Relaxed crystal structures

Y7In3C2 (Cmmm), relaxed in r2SCAN:
{"group": "Cmmm", "cell": {"a": 4.936, "b": 24.177, "c": 4.881}, "sites": [["Y", "2a", 0, 0, 0], ["Y", "4i", 0, 0.2005, 0], ["Y", "4i", 0, 0.3975, 0], ["Y", "4j", 0, 0.0987, 0.5], ["In", "2c", 0.5, 0, 0.5], ["In", "4j", 0, 0.302, 0.5], ["C", "4i", 0, 0.1029, 0]]}

Ni3InC (Pm-3m), relaxed in r2SCAN:
{"group": "Pm-3m", "cell": {"a": 3.837}, "sites": [["Ni", "3c", 0, 0.5, 0.5], ["In", "1a", 0, 0, 0], ["C", "1b", 0.5, 0.5, 0.5]]}

Ni3InC (Pm-3m), relaxed in PBEsol:
{"group": "Pm-3m", "cell": {"a": 3.822}, "sites": [["Ni", "3c", 0, 0.5, 0.5], ["In", "1a", 0, 0, 0], ["C", "1b", 0.5, 0.5, 0.5]]}

Nb2In7C (R-3m), relaxed in r2SCAN:
{"group": "R-3m", "cell": {"a": 3.236, "c": 71.989}, "sites": [["C", "3a", 0, 0, 0], ["Nb", "6c", 0, 0, 0.3171], ["In", "6c", 0, 0, 0.3829], ["In", "6c", 0, 0, 0.0868], ["In", "6c", 0, 0, 0.2069], ["In", "3b", 0, 0, 0.5]]}

Nb2In7C (P-3m1), relaxed in r2SCAN:
{"group": "P-3m1", "cell": {"a": 3.235, "c": 24.041}, "sites": [["C", "1a", 0, 0, 0], ["Nb", "2d", "1/3", "2/3", 0.0485], ["In", "2d", "2/3", "1/3", 0.1483], ["In", "2c", 0, 0, 0.2595], ["In", "2d", "1/3", "2/3", 0.3791], ["In", "1b", 0, 0, 0.5]]}

Nb2In7C (R-3m), relaxed in PBEsol:
{"group": "R-3m", "cell": {"a": 3.214, "c": 71.271}, "sites": [["C", "3a", 0, 0, 0], ["Nb", "6c", 0, 0, 0.3496], ["In", "6c", 0, 0, 0.2837], ["In", "6c", 0, 0, 0.4205], ["In", "6c", 0, 0, 0.2057], ["In", "3b", 0, 0, 0.5]]}

Mo2In7C (P-3m1), relaxed in r2SCAN:
{"group": "P-3m1", "cell": {"a": 3.211, "c": 23.689}, "sites": [["C", "1a", 0, 0, 0], ["Mo", "2d", "1/3", "2/3", 0.0454], ["In", "2d", "2/3", "1/3", 0.1426], ["In", "2c", 0, 0, 0.2555], ["In", "2d", "1/3", "2/3", 0.376], ["In", "1b", 0, 0, 0.5]]}

Nb2In7C (P-3m1), relaxed in PBEsol:
{"group": "P-3m1", "cell": {"a": 3.204, "c": 23.877}, "sites": [["C", "1a", 0, 0, 0], ["Nb", "2d", "1/3", "2/3", 0.0486], ["In", "2d", "2/3", "1/3", 0.1488], ["In", "2c", 0, 0, 0.2618], ["In", "2d", "2/3", "1/3", 0.3823], ["In", "1b", 0, 0, 0.5]]}

Nb2In7C (R-3m), relaxed in r2SCAN:
{"group": "R-3m", "cell": {"a": 3.216, "c": 73.599}, "sites": [["Nb", "6c", 0, 0, 0.1506], ["In", "3a", 0, 0, 0], ["In", "6c", 0, 0, 0.0417], ["In", "6c", 0, 0, 0.2152], ["In", "6c", 0, 0, 0.2547], ["C", "3b", 0, 0, 0.5]]}

Nb2In7C (R-3m), relaxed in PBEsol:
{"group": "R-3m", "cell": {"a": 3.188, "c": 73.422}, "sites": [["Nb", "6c", 0, 0, 0.1507], ["In", "3a", 0, 0, 0], ["In", "6c", 0, 0, 0.0415], ["In", "6c", 0, 0, 0.215], ["In", "6c", 0, 0, 0.2544], ["C", "3b", 0, 0, 0.5]]}

Hf2In7C (R-3m), relaxed in r2SCAN:
{"group": "R-3m", "cell": {"a": 3.302, "c": 72.861}, "sites": [["C", "3a", 0, 0, 0], ["Hf", "6c", 0, 0, 0.3502], ["In", "6c", 0, 0, 0.2825], ["In", "6c", 0, 0, 0.4205], ["In", "6c", 0, 0, 0.205], ["In", "3b", 0, 0, 0.5]]}

V2In7C (R-3m), relaxed in r2SCAN:
{"group": "R-3m", "cell": {"a": 3.15, "c": 72.512}, "sites": [["V", "6c", 0, 0, 0.1533], ["In", "3a", 0, 0, 0], ["In", "6c", 0, 0, 0.0425], ["In", "6c", 0, 0, 0.2115], ["In", "6c", 0, 0, 0.2518], ["C", "3b", 0, 0, 0.5]]}

Nb2In7C (R-3m), relaxed in r2SCAN:
{"group": "R-3m", "cell": {"a": 3.198, "c": 75.518}, "sites": [["Nb", "6c", 0, 0, 0.1823], ["In", "3a", 0, 0, 0], ["In", "6c", 0, 0, 0.0403], ["In", "6c", 0, 0, 0.0804], ["In", "6c", 0, 0, 0.119], ["C", "3b", 0, 0, 0.5]]}

Nb2In7C (R3m), relaxed in r2SCAN:
{"group": "R3m", "cell": {"a": 3.216, "c": 73.687}, "sites": [["C", "3a", 0, 0, 0], ["Nb", "3a", 0, 0, 0.6827], ["Nb", "3a", 0, 0, 0.3173], ["In", "3a", 0, 0, 0.3818], ["In", "3a", 0, 0, 0.4213], ["In", "3a", 0, 0, 0.7924], ["In", "3a", 0, 0, 0.8346], ["In", "3a", 0, 0, 0.2071], ["In", "3a", 0, 0, 0.5786], ["In", "3a", 0, 0, 0.6181]]}
